Relaxed surfaces of TbPO4 (P21/c)

Miller indices refer to the conventional cell with roughly a = 6.3 Å, b = 6.8 Å, c = 7.9 Å, beta = 126.1°. A slab's termination, or an adsorbate's site, needn't be the most stable one. Unless it was free, the lattice is the bulk crystal's, which may come from another functional.

A (011) slab (48 O, 12 P and 12 Tb atoms), relaxed in r2SCAN:
72
Lattice="6.286 0 0 1.6168 9.3405 0 0 0 30.2104" pbc="T T F"
O 4.156 2.073 7.683
O 6.226 3.501 8.486
P 5.199 2.379 8.755
Tb 2.149 2.281 8.858
O 6.145 1.182 9.124
O 4.214 5.801 9.244
O 2.397 0.073 9.515
O 2.068 4.455 9.494
O 4.292 2.802 9.946
O 6.004 7.814 9.99
Tb 6.24 5.42 10.107
P 3.018 5.509 10.116
O 2.005 6.682 10.269
P 4.952 8.788 10.57
Tb 1.743 8.905 10.762
O 1.984 2.184 11.072
O 4.24 0.473 11.287
O 3.505 5.065 11.524
O 3.96 8.132 11.56
O 6.254 3.623 11.678
P 0.993 2.597 12.169
Tb 4.067 2.684 12.185
O 6.019 6.213 12.285
O 6.467 1.335 12.549
O 1.467 7.975 12.949
O 1.942 3.1 13.253
Tb 3.818 6.662 13.354
P 6.895 6.769 13.408
O 3.973 1.103 13.977
O 1.633 5.767 13.963
O 4.184 4.395 14.06
O 3.615 8.834 14.283
O 5.876 7.236 14.459
Tb 6.15 0.479 14.788
O 5.988 2.825 14.76
P 2.919 0.527 14.936
P 4.984 3.869 15.275
Tb 1.753 3.917 15.423
O 1.914 1.571 15.451
O 3.644 6.501 15.752
O 5.904 4.903 15.927
O 3.719 0.001 16.15
O 3.93 3.293 16.233
O 1.601 7.969 16.247
P 2.625 6.967 16.802
Tb 5.702 7.074 16.857
O 5.961 1.296 16.957
O 1.766 5.762 17.261
O 1.436 3.061 17.661
O 3.501 7.523 17.925
Tb 3.836 1.712 18.025
P 0.623 1.799 18.041
O 1.649 0.773 18.532
O 5.56 5.605 18.65
O 6.015 8.672 18.686
O 3.663 3.923 18.924
O 5.919 2.212 19.138
Tb 1.49 4.832 19.449
P 4.567 4.949 19.64
O 1.228 7.055 19.941
P 6.502 8.228 20.094
Tb 3.28 8.316 20.104
O 3.516 5.922 20.22
O 3.611 1.594 20.265
O 5.505 4.323 20.696
O 7.451 9.281 20.716
O 5.306 7.935 20.966
O 1.757 3.214 21.087
Tb 5.754 2.115 21.352
P 2.704 2.017 21.456
O 1.677 0.895 21.725
O 3.747 2.323 22.527

A (010) slab (32 O, 8 P and 8 Tb atoms), relaxed in r2SCAN:
48
Lattice="6.286 0 0 1.6168 6.4079 0 0 0 28.949" pbc="T T F"
O 5.743 1.497 7.845
O 1.758 0.287 8.145
P 0.724 1.297 8.675
Tb 3.711 1.375 8.813
O 1.591 2.58 8.849
O 3.89 3.746 9.034
O 5.78 5.539 9.314
P 4.89 4.451 9.968
Tb 1.756 4.627 10.044
O 0.244 0.725 10.055
O 5.936 3.472 10.515
O 3.881 1.476 11.082
O 3.973 5 11.088
O 1.933 3.014 11.661
Tb 6.099 1.799 12.106
O 7.646 5.632 12.139
P 2.883 1.925 12.172
O 1.928 0.821 12.612
O 5.964 3.936 13.148
O 3.756 2.496 13.31
Tb 3.833 5.029 13.433
P 6.876 5.137 13.385
O 5.866 6.246 13.749
O 1.671 4.873 14.444
O 6.232 1.535 14.505
O 2.037 0.162 15.2
Tb 4.069 1.379 15.516
P 1.026 1.271 15.564
O 4.147 3.912 15.639
O 1.938 2.472 15.801
O 5.975 5.587 16.337
O 0.257 0.776 16.81
P 5.019 4.483 16.777
Tb 1.804 4.609 16.843
O 5.969 3.394 17.288
O 3.93 1.408 17.861
O 4.022 4.932 17.867
O 1.967 2.936 18.434
Tb 6.147 1.781 18.905
O 7.659 5.683 18.894
P 3.012 1.957 18.981
O 2.123 0.869 19.635
O 4.013 2.662 19.915
O 6.311 3.828 20.1
Tb 4.191 5.033 20.136
P 7.179 5.111 20.274
O 6.144 6.12 20.804
O 2.16 4.911 21.104

A (001) slab (32 O, 8 P and 8 Tb atoms), relaxed in r2SCAN:
48
Lattice="6.286 0 0 0 6.7959 0 0 0 27.8379" pbc="T T F"
O 0.646 2.434 7.712
O 0.341 5.483 8.239
O 4.805 1.039 8.371
P 5.769 2.209 8.683
O 4.742 3.387 8.833
Tb 2.524 2.245 9.015
O 2.411 6.772 9.051
P 1.36 5.668 9.33
Tb 4.639 5.693 9.363
O 2.278 4.447 9.636
O 0.284 1.967 10.008
O 0.531 5.946 10.618
O 4.424 0.549 10.991
O 2.598 2.231 11.414
O 4.339 4.713 11.455
P 3.423 1.06 12.032
Tb 0.192 1.018 12.097
O 2.38 0.01 12.428
O 0.04 3.403 12.389
Tb 2.173 4.451 12.526
P 5.253 4.47 12.665
O 4.345 1.498 13.167
O 6.031 5.708 13.164
O 4.235 4.101 13.759
O 2.051 2.695 14.079
O 0.255 1.088 14.674
O 1.941 5.298 14.67
P 1.033 2.326 15.173
Tb 4.113 2.345 15.312
O 6.246 3.393 15.449
O 3.906 6.786 15.41
Tb 6.094 5.778 15.74
P 2.863 5.736 15.806
O 1.947 2.083 16.383
O 3.688 4.564 16.424
O 1.862 6.247 16.847
O 5.755 0.849 17.22
O 6.002 4.829 17.83
O 4.008 2.349 18.202
Tb 1.647 1.103 18.475
P 4.926 1.128 18.508
O 3.875 0.024 18.787
Tb 3.762 4.551 18.822
O 1.544 3.409 19.005
P 0.517 4.587 19.155
O 1.481 5.757 19.467
O 5.945 1.313 19.599
O 5.64 4.362 20.126

A (031) slab (80 O, 20 P and 20 Tb atoms), relaxed in r2SCAN:
120
Lattice="6.286 0 0 -1.4357 20.3896 0 0 0 27.7554" pbc="T T F"
O 0.759 18.876 7.911
O 1.832 1.41 7.953
O 5.799 2.565 8.181
P 0.808 2.12 8.846
O 2.803 20.25 8.773
O 3.001 17.884 8.898
P 1.897 18.977 8.918
Tb 3.77 2.087 9.004
O 1.152 15.758 9.126
Tb -1.155 19.214 9.168
O 1.083 11.722 9.395
O 3.129 13.399 9.41
O 1.658 3.265 9.464
O -1.005 17.026 9.753
O 0.401 1.067 9.952
O 3.984 4.192 10.044
O -0.993 14.671 9.96
Tb 3.188 15.806 10.044
P -0.016 15.874 10.067
P 2.13 12.511 10.186
O 3.449 7.036 10.282
Tb 5.36 12.469 10.339
O 1.104 18.993 10.268
O 1.247 8.447 10.353
O -0.386 5.755 10.895
O 1.19 13.408 11.049
P 2.47 7.902 11.089
O 3.116 11.665 11.06
O 3.965 1.391 11.199
P 4.986 4.524 11.156
Tb 5.507 7.936 11.238
O 6.026 3.424 11.331
Tb 1.884 4.701 11.289
O 4.694 19.302 11.439
O 0.497 16.063 11.519
O 3.431 8.971 11.69
O 2.986 17.396 11.699
O -0.615 10.486 11.898
O 2.01 2.639 12.237
O 1.885 6.976 12.207
O 3.185 14.798 12.197
Tb 6.175 1.35 12.255
O 1.98 0.258 12.387
P 2.948 1.434 12.357
O 4.082 4.695 12.398
O 5.184 13.204 12.418
Tb 0.796 18.295 12.426
P 3.857 18.428 12.412
P 4.187 14.139 13.148
Tb 0.993 14.233 13.14
O 2.829 19.329 13.114
P 0.272 10.63 13.168
Tb 3.302 10.728 13.234
O 1.201 11.835 13.157
O 1.235 9.443 13.311
O 5.598 7.438 13.421
O 4.895 17.815 13.353
O 3.776 1.583 13.649
O 1.511 4.865 13.668
O 5.125 15.123 13.829
O 6.011 3.002 13.926
O 3.34 13.26 14.087
O 1.074 16.542 14.106
O -0.748 10.687 14.334
O 6.242 0.31 14.402
O 3.616 8.682 14.445
Tb 1.548 7.397 14.521
Tb 3.857 3.892 14.615
P 0.663 3.985 14.608
O 3.649 6.289 14.598
P 4.579 7.495 14.587
O 0.586 19.185 14.641
O -0.334 4.92 15.337
P -0.442 20.086 15.343
Tb 2.618 20.219 15.329
O 0.769 13.429 15.357
P 1.902 16.69 15.399
O 2.87 17.867 15.369
O 2.966 11.149 15.548
O 2.841 15.486 15.518
Tb 4.962 16.775 15.501
O 1.665 3.327 15.559
O 5.465 7.639 15.857
O 1.864 0.728 16.056
O 1.419 9.153 16.066
O 4.353 2.061 16.237
O -1.28 19.212 16.317
O 5.11 14.701 16.424
Tb -0.656 10.188 16.517
Tb 2.966 13.424 16.467
P -0.136 13.6 16.599
O 0.886 16.733 16.556
O 3.661 4.716 16.706
O 1.734 6.459 16.695
P 2.381 10.223 16.666
O 5.236 12.369 16.861
Tb 5.776 5.656 17.416
O 3.603 9.678 17.402
O 1.401 11.088 17.473
O 2.31 19.521 17.487
P 2.721 5.614 17.569
Tb 1.662 2.319 17.712
P 4.867 2.25 17.688
O 0.866 13.932 17.711
O 5.843 3.454 17.795
O 4.45 17.057 17.803
O 5.856 1.098 18.002
O 1.721 4.725 18.346
O 3.193 14.859 18.292
O 3.767 6.402 18.361
O 3.698 2.367 18.63
Tb 4.569 19.3 18.588
Tb 1.08 16.037 18.752
P 1.517 19.537 18.837
O 1.849 0.24 18.857
P 4.042 16.005 18.909
O 0.611 18.264 18.982
O -0.948 15.559 19.574
O 3.018 16.715 19.802
O 2.656 19.638 19.844
